Relaxed structures: BaHf0.75Ti0.25O3/CaZrO3 on PrScO3(001)

Each layer is strained to the substrate's lattice, and an alloy is one ordered cell. In a superlattice, the layers' middles were held while the interfaces relaxed.

Bulk CaZrO3, strained in its (001) plane, started from a⁻a⁻c⁻ tilts (CaZrO3), relaxed in r2SCAN:
{"group": "C2/c", "cell": {"a": 9.881, "b": 5.708, "c": 5.708, "beta": 125.19}, "sites": [["Ca", "4e", 0, 0.2509, 0.75], ["O", "4e", 0, 0.3462, 0.25], ["O", "8f", 0.2023, 0.0496, 0.752], ["Zr", "4d", 0.25, 0.25, 0.5]]}

A superlattice of the two layers (11 Ba, 13 Ca, 8 Hf, 72 O, 3 Ti and 13 Zr atoms), relaxed in r2SCAN:
120
Lattice="5.708 0 0 0 5.708 0 0.0002 -0.0001 49.0376" pbc="T T T"
O 3.981 1.133 0.185
O 4.582 3.998 0.185
O 0.126 0.008 2.1
Ba 5.7 2.819 2.187
O 2.745 2.856 2.179
Ba 2.861 5.672 2.188
O 1.501 1.42 4.249
O 4.265 1.47 4.169
Ti 2.834 2.836 4.207
O 1.437 4.195 4.249
O 4.225 4.248 4.169
Hf 0.006 5.691 4.195
O 2.874 2.847 6.241
Ba 5.702 2.845 6.254
Ba 2.858 5.699 6.254
O 5.693 5.702 6.281
Hf 0 0 8.393
O 4.105 1.253 8.393
O 1.253 1.603 8.393
Hf 2.854 2.854 8.393
O 4.455 4.105 8.393
O 1.603 4.455 8.393
O 0 0 10.505
Ba 2.854 0 10.54
Ba 0 2.854 10.54
O 2.854 2.854 10.552
Hf 0 0 12.59
O 1.492 1.441 12.589
O 4.267 1.492 12.59
Ti 2.854 2.854 12.59
O 1.441 4.216 12.589
O 4.216 4.267 12.59
Ba 2.854 0 14.639
Ba 0 2.854 14.639
O 2.854 2.854 14.627
O 0 0 14.674
O 4.107 1.258 16.811
O 1.245 1.601 16.776
Hf 2.843 2.853 16.788
O 4.447 4.105 16.801
O 1.6 4.456 16.754
Hf 5.707 5.703 16.786
Ba 5.701 2.85 18.918
O 2.776 2.864 18.94
O 0.04 5.672 18.901
Ba 2.848 5.706 18.928
O 4.266 1.487 20.845
O 4.183 4.272 20.944
Hf 5.704 0.01 20.99
Ti 2.883 2.862 20.994
O 1.505 1.393 21.077
O 1.461 4.242 21.114
Ca 2.93 0.153 22.832
O 3.022 2.643 22.945
O 5.319 0.037 23.028
Ba 0.011 2.901 22.96
O 1.847 4.687 24.605
O 1.133 1.775 24.947
Zr 2.846 2.865 25.087
Zr 0.088 5.691 25.102
O 4.07 1.214 25.437
O 4.597 4.031 25.457
Ca 5.688 2.587 27.049
Ca 2.959 5.493 27.005
O 0.625 0.16 27.094
O 2.297 3.157 27.068
O 4.023 1.156 28.585
O 4.594 3.993 28.627
Zr 0.012 0 29.082
Zr 2.883 2.875 29.072
O 1.172 1.704 29.497
O 1.711 4.547 29.56
Ca 2.793 0.266 31.074
O 3.478 2.618 31.065
Ca 0.08 3.116 31.053
O 5.094 5.482 31.069
O 1.144 1.709 32.615
O 1.71 4.563 32.615
Zr 0 0 33.064
Zr 2.854 2.854 33.064
O 3.998 1.145 33.513
O 4.564 3.999 33.513
O 0.611 0.232 35.061
Ca 5.647 2.593 35.061
O 2.244 3.086 35.061
Ca 2.915 5.447 35.061
O 3.998 1.145 36.608
O 4.564 3.999 36.608
Zr 0 0 37.058
Zr 2.854 2.854 37.058
O 1.144 1.709 37.507
O 1.71 4.563 37.507
Ca 2.793 0.26 39.054
O 3.465 2.622 39.054
Ca 0.061 3.114 39.054
O 5.098 5.476 39.054
O 1.15 1.709 40.589
O 1.704 4.564 40.589
Zr 0.004 0.008 41.046
Zr 2.85 2.862 41.047
O 4.007 1.161 41.506
O 4.556 4.015 41.506
O 0.628 0.251 43.038
O 2.226 3.105 43.039
Ca 5.627 2.605 43.056
Ca 2.934 5.459 43.056
O 4.007 1.179 44.595
O 4.554 4.032 44.595
Zr 0.023 0.016 45.023
Zr 2.83 2.871 45.028
O 1.111 1.762 45.488
O 1.741 4.616 45.488
O 3.394 2.662 47.025
O 5.163 5.516 47.02
Ca 2.837 0.263 47.087
Ca 0.013 3.114 47.086
O 1.16 1.693 48.722
O 1.676 4.554 48.724
Hf 5.671 0.033 48.996
Zr 2.891 2.886 49.026
